Relaxed point defects in Nb2O3 (C2/c)

Each is one defect in a periodic cell, named by the atoms that it adds and removes. Nearby atoms may have rearranged, and its site needn't be the most stable one. Unless it was free, the lattice is the bulk crystal's, which may come from another functional.

One interstitial He atom (HeNb8O12), relaxed in r2SCAN with the lattice free:
21
Lattice="0.0262 5.2251 -0.0042 2.253 -7.8303 4.6651 7.0927 -7.8003 -4.7218" pbc="T T T"
O 6.496 -5.38 -3.568
Nb 5.218 -1.405 -2.572
Nb 6.586 -8.833 -2.262
O 7.007 -7.048 -1.276
O 8.286 -9.642 -1.222
O 5.289 -4.86 -1.232
O 3.615 -1.844 -1.173
O 2.266 0.686 -1.086
Nb 8.687 -11.44 -0.239
Nb 3.986 -3.639 -0.125
Nb 5.4 -6.653 0.037
Nb 0.698 1.148 0.15
O 7.12 -10.977 0.998
O 5.77 -8.447 1.084
O 4.096 -5.431 1.143
O 1.1 -0.65 1.134
O 2.379 -3.244 1.187
Nb 2.799 -1.458 2.174
He 5.806 -11.673 2.29
Nb 4.167 -8.887 2.483
O 2.89 -4.912 3.48

One interstitial H atom (HNb32O48), relaxed in r2SCAN with the lattice free:
81
Lattice="-4.7345 0 9.2201 -9.372 -5.2427 -0.0087 -18.744 -20.971 -0.0174" pbc="T T T"
Nb -22.727 -22.498 0.131
Nb -18.043 -19.869 0.132
Nb -13.354 -12.008 0.135
Nb -8.672 -9.386 0.145
O -24.027 -21.234 1.134
O -19.335 -18.611 1.141
O -17.627 -16.433 1.102
O -12.934 -13.82 1.096
O -14.67 -10.759 1.144
O -8.244 -5.953 1.116
O -3.572 -3.333 1.116
O -25.735 -24.301 1.173
O -21.047 -21.678 1.177
O -16.355 -13.806 1.165
O -11.677 -11.192 1.187
O -9.963 -8.129 1.155
Nb -25.323 -22.498 2.142
Nb -20.621 -19.874 2.142
Nb -15.955 -11.983 2.123
Nb -11.261 -9.387 2.157
Nb -19.226 -16.829 2.441
Nb -14.509 -14.226 2.415
Nb -9.862 -6.342 2.457
Nb -5.167 -3.718 2.454
O -20.516 -18.087 3.447
O -18.814 -15.027 3.424
O -14.094 -12.379 3.378
O -9.44 -4.535 3.416
O -4.755 -1.918 3.419
O -26.919 -22.889 3.482
O -22.231 -20.27 3.468
O -15.837 -15.487 3.45
H -15.837 -13.341 3.45
O -12.861 -9.777 3.494
O -11.157 -7.602 3.453
O -8.207 -7.137 3.531
O -6.465 -4.983 3.459
Nb -21.811 -16.828 4.444
Nb -17.164 -14.226 4.486
Nb -12.448 -6.344 4.459
Nb -7.762 -3.718 4.464
Nb -25.094 -22.498 4.741
Nb -20.413 -19.873 4.744
Nb -15.718 -11.983 4.778
Nb -11.052 -9.388 4.759
O -26.39 -21.234 5.749
O -21.71 -18.614 5.746
O -19.998 -16.435 5.715
O -15.318 -13.806 5.736
O -10.624 -5.949 5.723
O -5.938 -3.33 5.728
O -28.101 -24.304 5.785
O -23.419 -21.676 5.79
O -18.74 -13.82 5.805
O -14.058 -11.196 5.794
O -17.003 -10.759 5.757
O -12.339 -8.125 5.76
Nb -27.691 -22.498 6.753
Nb -23.001 -19.872 6.756
Nb -18.32 -12.008 6.765
Nb -13.631 -9.383 6.768
Nb -21.599 -16.829 7.048
Nb -16.909 -14.207 7.072
Nb -12.226 -6.34 7.059
Nb -7.535 -3.717 7.068
O -21.179 -15.021 8.013
O -16.493 -12.399 8.023
O -11.806 -4.536 8.024
O -7.122 -1.915 8.032
O -29.286 -22.886 8.089
O -24.601 -20.264 8.099
O -22.892 -18.087 8.055
O -18.204 -15.467 8.06
O -19.915 -12.4 8.097
O -15.23 -9.779 8.106
O -13.515 -7.601 8.066
O -8.832 -4.981 8.069
Nb -19.499 -14.207 9.049
Nb -24.182 -16.825 9.062
Nb -14.809 -6.344 9.072
Nb -10.129 -3.717 9.071

One interstitial P atom (Nb32O48P), relaxed in r2SCAN with the lattice free:
81
Lattice="-4.747 0.0299 9.2662 -9.3977 -5.2751 -0.026 -18.7878 -21.1141 -0.0819" pbc="T T T"
Nb -22.805 -22.658 0.04
Nb -18.07 -20.043 0.056
Nb -13.535 -12.202 0.056
Nb -8.681 -9.4 0.09
O -17.599 -16.626 1.028
O -13.056 -14.052 0.995
O -10.173 -10.281 1.033
O -25.793 -24.501 1.111
O -21.118 -21.815 1.116
O -24.105 -21.418 1.075
O -19.325 -18.803 1.095
O -16.454 -13.929 1.106
O -14.817 -10.861 1.056
O -8.298 -5.989 1.101
O -9.997 -8.016 1.164
O -3.598 -3.304 1.156
P -12.11 -11.495 1.802
Nb -25.363 -22.693 2.077
Nb -20.693 -20.005 2.115
Nb -16.039 -12.115 2.135
Nb -11.368 -9.228 2.225
Nb -19.131 -16.985 2.417
Nb -14.611 -14.34 2.389
Nb -9.901 -6.338 2.445
Nb -5.207 -3.771 2.483
O -26.973 -23.108 3.438
O -22.304 -20.374 3.438
O -15.895 -15.595 3.412
O -18.887 -15.146 3.411
O -14.251 -12.532 3.422
O -4.786 -1.939 3.445
O -17.622 -12.501 3.471
O -11.197 -7.593 3.508
O -6.491 -5.055 3.47
O -9.469 -4.576 3.456
O -20.371 -18.265 3.563
O -12.959 -9.708 3.669
Nb -21.871 -16.98 4.266
Nb -17.201 -14.327 4.429
Nb -12.518 -6.356 4.493
Nb -7.778 -3.791 4.494
Nb -25.172 -22.68 4.699
Nb -20.461 -20.012 4.739
Nb -15.79 -12.126 4.752
Nb -11.143 -9.457 4.806
O -26.494 -21.411 5.69
O -21.774 -18.727 5.706
O -20.109 -16.585 5.681
O -15.382 -13.929 5.705
O -15.358 -8.645 5.724
O -10.688 -5.998 5.732
O -28.177 -24.489 5.757
O -23.511 -21.825 5.767
O -18.811 -13.924 5.77
O -14.006 -11.343 5.761
O -17.083 -10.846 5.756
O -12.4 -8.164 5.807
Nb -27.788 -22.67 6.696
Nb -23.074 -20.011 6.715
Nb -18.395 -12.11 6.709
Nb -13.666 -9.489 6.757
Nb -21.645 -16.959 7.029
Nb -16.989 -14.338 7.02
Nb -12.292 -6.388 7.072
Nb -7.577 -3.772 7.084
O -22.951 -18.197 8.034
O -18.303 -15.603 8.004
O -21.266 -15.169 7.999
O -20.023 -12.554 8.033
O -16.578 -12.511 8.011
O -15.308 -9.945 7.964
O -11.844 -4.556 8.033
O -29.386 -23.039 8.083
O -24.672 -20.375 8.054
O -13.593 -7.672 8.114
O -8.9 -5.041 8.086
O -7.167 -1.944 8.067
Nb -24.352 -17.077 8.993
Nb -19.598 -14.366 9.036
Nb -14.874 -6.338 9.101
Nb -10.169 -3.757 9.113

One interstitial C atom (CNb32O48), relaxed in r2SCAN with the lattice free:
81
Lattice="-4.7374 -0.0212 9.36 0.0072 10.4795 -0.0206 -9.3145 5.2336 0.0115" pbc="T T T"
Nb -3.928 3.729 0.114
Nb -8.565 6.334 0.129
Nb -3.932 8.956 0.103
Nb -8.583 11.564 0.139
O -3.5 1.941 1.043
O -2.205 9.761 1.043
O -8.182 4.508 1.127
O -3.533 7.164 1.113
O -9.813 7.659 1.13
O -8.186 9.771 1.125
O -5.234 10.197 1.134
O -9.884 12.808 1.141
O -2.266 4.542 1.184
O -5.217 4.971 1.157
O -6.918 7.154 1.196
O -6.896 12.37 1.192
Nb -1.788 1.117 1.965
Nb -6.501 3.702 2.185
Nb -1.87 6.345 2.171
Nb -6.525 8.952 2.187
Nb -5.117 11.989 2.439
Nb -9.769 14.579 2.411
Nb -5.13 6.742 2.479
Nb -9.792 9.379 2.476
C -3.082 10.819 3.246
O -4.71 3.326 3.438
O -9.519 5.89 3.442
O -9.374 11.179 3.442
O -1.789 2.852 3.469
O -6.436 5.487 3.484
O -3.456 5.937 3.542
O -1.768 8.154 3.474
O -8.129 8.537 3.532
O -4.759 8.511 3.52
O -6.428 10.722 3.474
O -8.102 13.779 3.503
O -3.857 11.338 4.236
Nb -3.04 4.133 4.526
Nb -7.748 6.726 4.514
Nb -7.701 11.98 4.496
Nb -3.167 9.311 4.66
Nb -6.307 3.695 4.806
Nb -6.349 8.911 4.837
Nb -10.958 11.564 4.795
Nb -11.073 6.332 4.875
O -5.907 1.897 5.816
O -10.619 4.515 5.836
O -7.626 4.941 5.815
O -5.929 7.097 5.772
O -10.559 9.761 5.791
O -7.623 10.197 5.818
O -4.637 4.506 5.869
O -9.338 7.118 5.853
O -9.293 12.383 5.854
O -12.231 12.765 5.891
O -12.198 7.61 5.971
O -4.708 9.626 6.066
Nb -8.909 8.934 6.845
Nb -4.24 1.059 6.893
Nb -8.906 3.704 6.855
Nb -4.239 6.3 6.864
Nb -7.509 6.733 7.127
Nb -7.495 11.991 7.121
Nb -12.147 9.361 7.179
Nb -12.152 14.575 7.239
O -7.082 3.319 8.113
O -7.084 8.536 8.092
O -8.781 10.721 8.149
O -11.737 11.163 8.14
O -8.788 5.489 8.165
O -11.722 5.893 8.166
O -5.832 5.937 8.201
O -13.432 8.102 8.189
O -10.484 8.535 8.224
O -5.819 11.186 8.214
O -13.411 13.302 8.223
O -10.465 13.782 8.23
Nb -5.393 9.356 9.143
Nb -5.403 4.138 9.185
Nb -10.06 6.739 9.21
Nb -10.055 11.974 9.177

One interstitial B atom (BNb32O48), relaxed in r2SCAN with the lattice free:
81
Lattice="-4.7254 -0.0209 9.2495 9.3584 -5.2432 0.0224 -18.6958 21.0105 -0.0577" pbc="T T T"
Nb 5.407 -1.502 0.083
Nb -3.967 8.995 0.078
Nb -8.646 11.631 0.082
Nb 0.705 1.131 0.189
O 5.845 -3.33 1.059
O 1.077 -0.703 1.081
O 4.095 -0.233 1.081
O -2.292 4.562 1.141
O -3.54 7.196 1.062
O -8.225 9.837 1.081
O -5.258 10.28 1.09
O -9.944 12.889 1.082
O -11.667 15.089 1.129
O -16.299 17.694 1.096
O -0.556 2.406 1.173
O -6.952 7.18 1.154
Nb 2.787 -1.467 2.092
Nb -1.849 1.13 2.061
Nb -6.517 8.974 2.099
Nb -11.225 11.616 2.1
Nb -14.502 17.398 2.233
Nb -0.481 4.175 2.432
Nb -5.14 6.787 2.401
Nb -9.851 14.667 2.39
O -4.72 3.414 3.288
O -0.137 0.712 3.381
O -1.807 2.884 3.43
O -6.477 5.52 3.377
O -8.158 8.558 3.435
O -4.733 8.572 3.419
O -9.4 11.236 3.376
O -11.107 13.399 3.414
O -17.499 19.129 3.418
O -3.465 5.981 3.475
O -15.561 16.064 3.576
O -13.216 16.565 3.81
Nb -3.056 4.173 4.437
Nb -7.792 6.712 4.412
Nb -12.388 14.619 4.448
Nb -17.111 17.321 4.424
B -14.457 16.395 4.588
Nb 3.047 -1.502 4.652
Nb -6.435 8.862 4.694
Nb -11.014 11.604 4.701
Nb -1.715 1.111 4.76
O 3.665 -3.493 5.431
O -14.196 15.304 5.561
O -1.249 -0.716 5.699
O 1.757 -0.277 5.746
O -5.929 7.124 5.671
O -10.593 9.798 5.675
O -7.648 10.232 5.676
O -12.305 12.873 5.743
O -18.675 17.678 5.749
O 0 1.889 5.784
O -2.892 2.385 5.821
O -4.655 4.515 5.773
Nb 0.485 -1.532 6.738
Nb -8.921 8.964 6.721
Nb -13.599 11.577 6.733
Nb -4.148 1.133 6.912
Nb -7.512 6.77 7.016
Nb -16.872 17.245 7.037
Nb -2.816 4.166 7.051
Nb -12.14 14.621 7.067
O 2.3 -1.936 7.992
O -8.786 5.511 8.03
O -7.087 8.599 7.987
O -11.775 11.236 7.979
O -13.484 13.414 8.02
O -18.167 15.999 7.963
O -19.816 19.115 8.023
O -2.401 0.678 8.074
O -4.063 2.903 8.133
O -5.836 5.964 8.09
O -10.504 8.588 8.081
O -15.178 16.519 8.07
Nb -14.787 14.679 9.038
Nb -19.43 17.27 8.952
Nb -5.402 4.172 9.078
Nb -10.075 6.774 9.054

One interstitial F atom (FNb32O48), relaxed in r2SCAN with the lattice free:
81
Lattice="-4.7873 -0.0272 9.2534 9.4066 -5.2315 -0.0105 -18.7912 20.9637 0.001" pbc="T T T"
Nb 0.759 1.055 0.137
Nb -3.97 8.947 0.142
Nb -8.703 11.559 0.169
F 6.481 -3.425 0.602
O 1.16 -0.757 1.145
O 4.143 -0.215 1.115
O -2.282 4.499 1.115
O -3.566 7.144 1.107
O -8.26 9.751 1.104
O -9.998 12.795 1.145
O 4.462 -2.606 1.221
O -0.456 2.318 1.196
O -6.987 7.129 1.185
O -5.248 10.27 1.166
O -7.035 12.297 1.232
O -11.664 14.98 1.196
Nb -1.764 1.035 2.14
Nb 2.859 -1.564 2.18
Nb -6.585 8.922 2.161
Nb -11.298 11.535 2.167
Nb -0.463 4.102 2.437
Nb -5.175 6.732 2.441
Nb -9.848 14.558 2.458
Nb -14.671 17.091 2.737
O -1.766 2.838 3.442
O -6.478 5.446 3.441
O -4.782 8.558 3.43
O -9.485 11.142 3.439
O -0.077 0.641 3.451
O -3.499 5.89 3.481
O -8.195 8.513 3.493
O -11.176 13.322 3.463
O -15.989 15.884 3.499
O -12.896 16.452 3.463
O -17.571 18.997 3.514
O 4.617 -2.032 3.558
Nb -3.078 4.089 4.472
Nb -7.785 6.706 4.469
Nb -12.485 14.582 4.471
Nb -17.245 17.187 4.523
Nb 3.002 -1.57 4.777
Nb -1.694 1.062 4.768
Nb -6.394 8.892 4.781
Nb -11.1 11.531 4.761
O 3.415 -3.403 5.735
O -1.286 -0.743 5.739
O 1.717 -0.281 5.741
O -5.963 7.101 5.738
O -10.668 9.732 5.732
O -2.984 2.314 5.779
O -4.699 4.496 5.806
O -9.39 7.102 5.819
O -7.69 10.163 5.8
O -9.412 12.365 5.83
O -12.397 12.796 5.76
O -14.095 14.98 5.801
Nb 0.426 -1.542 6.709
Nb -4.28 1.04 6.794
Nb -8.989 8.903 6.789
Nb -13.688 11.529 6.792
Nb -2.87 4.085 7.048
Nb -7.567 6.725 7.064
Nb -12.278 14.575 7.066
Nb -16.957 17.217 7.086
O -7.119 3.357 7.915
O -2.449 0.646 8.049
O -11.859 11.199 8.005
O -4.15 2.826 8.091
O -8.89 5.465 8.076
O -5.876 5.9 8.118
O -7.164 8.532 8.06
O -10.591 8.551 8.128
O -13.577 13.316 8.091
O -18.342 15.955 8.079
O -15.26 16.377 8.107
O -19.987 18.952 8.105
Nb -19.668 17.118 8.971
Nb -5.433 4.096 9.073
Nb -10.177 6.735 9.113
Nb -14.863 14.572 9.105
Nb 0.729 -1.497 9.238

One interstitial Cu atom (CuNb32O48), relaxed in r2SCAN with the lattice free:
81
Lattice="-4.7256 0.0061 9.2781 9.3797 -5.2348 0.0178 -18.7491 20.9562 -0.0236" pbc="T T T"
Nb 5.397 -1.543 0.145
Nb 0.692 1.091 0.136
Nb -8.68 11.564 0.133
O 5.797 -3.34 1.149
O 1.109 -0.72 1.109
O 4.087 -0.274 1.143
O -3.568 7.105 1.065
O -8.274 9.748 1.108
O -5.374 10.187 1.062
O -9.976 12.835 1.146
O 2.383 1.895 1.193
O -0.586 2.359 1.157
O -2.302 4.521 1.195
O -11.668 15.031 1.154
O -16.372 17.635 1.164
Nb -11.267 11.57 2.145
Nb 2.785 -1.508 2.17
Nb -1.859 1.139 2.182
Nb -6.625 8.93 2.163
Cu -13.217 14.897 2.306
Nb -5.172 6.729 2.429
Nb -14.582 17.288 2.442
Nb -0.489 4.148 2.464
Nb -9.847 14.629 2.457
O 4.616 -1.892 3.438
O -0.051 0.704 3.443
O -9.438 11.177 3.424
O -15.842 15.97 3.433
O -1.77 2.885 3.487
O -6.455 5.493 3.462
O -3.481 5.945 3.503
O -4.741 8.473 3.536
O -8.184 8.556 3.51
O -11.123 13.361 3.485
O -17.547 19.047 3.494
O -12.86 16.48 3.582
Nb -3.073 4.146 4.494
Nb -7.746 6.747 4.477
Nb -17.131 17.236 4.463
Nb -12.385 14.596 4.628
Nb 3.03 -1.531 4.788
Nb -1.648 1.102 4.796
Nb -6.366 8.948 4.791
Nb -11.028 11.57 4.761
O -10.633 9.759 5.725
O 3.444 -3.336 5.766
O -1.23 -0.697 5.794
O 1.745 -0.275 5.798
O -2.947 2.349 5.815
O -4.667 4.524 5.831
O -9.344 7.14 5.807
O -5.93 7.142 5.751
O -7.643 10.222 5.772
O -12.283 12.817 5.84
O -18.725 17.628 5.801
O -14.041 14.997 5.851
Nb -8.939 8.952 6.72
Nb 0.449 -1.528 6.814
Nb -4.257 1.086 6.811
Nb -13.624 11.558 6.8
Nb -2.845 4.128 7.103
Nb -7.526 6.752 7.078
Nb -16.909 17.232 7.079
Nb -12.211 14.608 7.168
O -7.098 8.555 8.039
O 2.267 -1.923 8.09
O -2.439 0.699 8.083
O -4.144 2.879 8.115
O -8.831 5.482 8.075
O -5.849 5.943 8.148
O -10.531 8.522 8.099
O -11.81 11.167 8.071
O -13.513 13.344 8.122
O -18.228 15.965 8.053
O -15.224 16.421 8.144
O -19.895 19.039 8.145
Nb -5.434 4.143 9.126
Nb -10.127 6.718 9.092
Nb -14.792 14.615 9.107
Nb -19.501 17.231 9.096
Nb -8.734 8.893 9.267

One interstitial Zn atom (Nb32O48Zn), relaxed in r2SCAN with the lattice free:
81
Lattice="-4.7425 -0.0014 9.2868 9.387 -5.2319 0.0088 -18.7529 20.964 -0.0087" pbc="T T T"
Nb 5.406 -1.542 0.138
Nb 0.691 1.094 0.134
Nb -8.683 11.569 0.143
O 1.102 -0.721 1.103
O 4.089 -0.274 1.137
O -3.57 7.153 1.091
O -8.271 9.754 1.12
O -5.287 10.18 1.144
O -11.681 15.054 1.147
O 5.802 -3.337 1.154
O 2.378 1.891 1.189
O -0.568 2.375 1.155
O -2.301 4.53 1.194
O -9.982 12.847 1.155
O -16.376 17.639 1.18
Nb 2.779 -1.505 2.17
Nb -1.834 1.166 2.18
Nb -6.639 8.917 2.185
Nb -11.272 11.577 2.157
Zn -13.149 14.826 2.319
Nb -5.19 6.71 2.425
Nb -0.491 4.16 2.461
Nb -9.849 14.643 2.464
Nb -14.604 17.305 2.452
O 4.613 -1.888 3.437
O -0.05 0.708 3.445
O -9.448 11.188 3.432
O -15.851 15.97 3.447
O -1.778 2.889 3.488
O -6.47 5.487 3.474
O -3.49 5.953 3.505
O -4.746 8.494 3.51
O -8.199 8.558 3.529
O -11.166 13.385 3.473
O -12.881 16.414 3.537
O -17.56 19.059 3.508
Nb -3.082 4.154 4.499
Nb -7.753 6.747 4.485
Nb -17.143 17.243 4.479
Nb -12.392 14.6 4.706
Nb 3.025 -1.533 4.785
Nb -1.657 1.104 4.793
Nb -6.379 8.958 4.806
Nb -11.042 11.575 4.765
O -5.935 7.145 5.749
O -10.649 9.756 5.729
O 3.439 -3.342 5.766
O -1.239 -0.693 5.806
O 1.74 -0.276 5.798
O 0.03 1.901 5.814
O -2.962 2.342 5.81
O -4.678 4.524 5.836
O -7.654 10.229 5.769
O -18.741 17.638 5.812
O -12.282 12.813 5.877
O -14.062 14.996 5.882
Nb -8.953 8.958 6.702
Nb 0.443 -1.528 6.818
Nb -4.27 1.08 6.825
Nb -13.636 11.553 6.822
Nb -2.857 4.126 7.105
Nb -7.537 6.748 7.078
Nb -16.924 17.24 7.09
Nb -12.22 14.605 7.212
O -7.093 8.553 8.025
O 2.26 -1.925 8.092
O -2.454 0.697 8.099
O -4.155 2.877 8.119
O -8.846 5.482 8.089
O -10.55 8.52 8.11
O -11.822 11.158 8.097
O -13.523 13.343 8.149
O -18.257 15.966 8.053
O -5.862 5.945 8.152
O -15.239 16.424 8.161
O -19.906 19.042 8.175
Nb -5.443 4.145 9.135
Nb -10.149 6.712 9.108
Nb -14.8 14.615 9.118
Nb -19.511 17.231 9.126
Nb -8.744 8.892 9.209
